Relaxed crystal structures

TiSiSb (P4/nmm), relaxed in r2SCAN:
{"group": "P4/nmm", "origin": 2, "cell": {"a": 3.621, "c": 8.204}, "sites": [["Si", "2a", 0.75, 0.25, 0], ["Ti", "2c", 0.25, 0.25, 0.2405], ["Sb", "2c", 0.25, 0.25, 0.6164]]}

Ti4Ag2SiC2 (P63/mmc), relaxed in r2SCAN:
{"group": "P6_3/mmc", "cell": {"a": 3.045, "c": 31.27}, "sites": [["Ag", "4f", "1/3", "2/3", 0.0372], ["Ti", "4e", 0, 0, 0.1109], ["C", "4f", "2/3", "1/3", 0.147], ["Ti", "4f", "1/3", "2/3", 0.1852], ["Si", "2b", 0, 0, 0.25]]}

Ti4Ag4SiC2 (P63/mmc), no spin, relaxed in r2SCAN:
{"group": "P6_3/mmc", "cell": {"a": 3.029, "c": 40.53}, "sites": [["Ag", "4f", "1/3", "2/3", 0.0281], ["Ag", "4e", 0, 0, 0.0852], ["Ti", "4f", "2/3", "1/3", 0.1423], ["C", "4f", "1/3", "2/3", 0.1702], ["Ti", "4e", 0, 0, 0.1998], ["Si", "2d", "2/3", "1/3", 0.25]]}

Ti4Au2SiC2 (P63/mmc), relaxed in r2SCAN:
{"group": "P6_3/mmc", "cell": {"a": 3.063, "c": 30.746}, "sites": [["Au", "4f", "1/3", "2/3", 0.0386], ["Ti", "4e", 0, 0, 0.1087], ["C", "4f", "2/3", "1/3", 0.1457], ["Ti", "4f", "1/3", "2/3", 0.1843], ["Si", "2b", 0, 0, 0.25]]}

Ti4Au2SiC2 (P63/mmc), relaxed in PBEsol:
{"group": "P6_3/mmc", "cell": {"a": 3.028, "c": 30.651}, "sites": [["Au", "4f", "1/3", "2/3", 0.0382], ["Ti", "4e", 0, 0, 0.1086], ["C", "4f", "2/3", "1/3", 0.1457], ["Ti", "4f", "1/3", "2/3", 0.1842], ["Si", "2b", 0, 0, 0.25]]}

Ti4Au2SiN2 (P63/mmc), relaxed in r2SCAN:
{"group": "P6_3/mmc", "cell": {"a": 3.017, "c": 30.594}, "sites": [["Au", "4f", "1/3", "2/3", 0.0393], ["Ti", "4e", 0, 0, 0.1099], ["N", "4f", "2/3", "1/3", 0.1461], ["Ti", "4f", "1/3", "2/3", 0.1849], ["Si", "2b", 0, 0, 0.25]]}

Ti9Au2Si2C6 (R-3m), relaxed in r2SCAN:
{"group": "R-3m", "cell": {"a": 3.076, "c": 87.155}, "sites": [["Au", "6c", 0, 0, 0.3468], ["Ti", "6c", 0, 0, 0.0382], ["C", "6c", 0, 0, 0.7171], ["Ti", "6c", 0, 0, 0.3988], ["C", "6c", 0, 0, 0.08], ["Ti", "6c", 0, 0, 0.7594], ["Si", "6c", 0, 0, 0.4494], ["Ti", "6c", 0, 0, 0.806], ["C", "6c", 0, 0, 0.152], ["Ti", "3b", 0, 0, 0.5]]}

Ti9Au2Si2C4N2 (R-3m), relaxed in r2SCAN:
{"group": "R-3m", "cell": {"a": 3.044, "c": 87.335}, "sites": [["Au", "6c", 0, 0, 0.347], ["Ti", "6c", 0, 0, 0.0385], ["C", "6c", 0, 0, 0.7176], ["Ti", "6c", 0, 0, 0.3993], ["C", "6c", 0, 0, 0.0805], ["Ti", "6c", 0, 0, 0.76], ["Si", "6c", 0, 0, 0.4499], ["Ti", "6c", 0, 0, 0.8061], ["N", "6c", 0, 0, 0.1527], ["Ti", "3b", 0, 0, 0.5]]}

Ti4Hg2SiC2 (P63/mmc), relaxed in r2SCAN:
{"group": "P6_3/mmc", "cell": {"a": 3.104, "c": 31.59}, "sites": [["Hg", "4f", "1/3", "2/3", 0.0408], ["Ti", "4e", 0, 0, 0.1143], ["C", "4f", "2/3", "1/3", 0.1491], ["Ti", "4f", "1/3", "2/3", 0.1863], ["Si", "2b", 0, 0, 0.25]]}

Ti4Au2SiC2 (R3m), relaxed in r2SCAN:
{"group": "R3m", "cell": {"a": 3.06, "c": 46.24}, "sites": [["Ti", "3a", 0, 0, 0], ["Au", "3a", 0, 0, 0.7116], ["Au", "3a", 0, 0, 0.4296], ["Ti", "3a", 0, 0, 0.1429], ["C", "3a", 0, 0, 0.8329], ["Ti", "3a", 0, 0, 0.528], ["C", "3a", 0, 0, 0.222], ["Ti", "3a", 0, 0, 0.9128], ["Si", "3a", 0, 0, 0.6235]]}
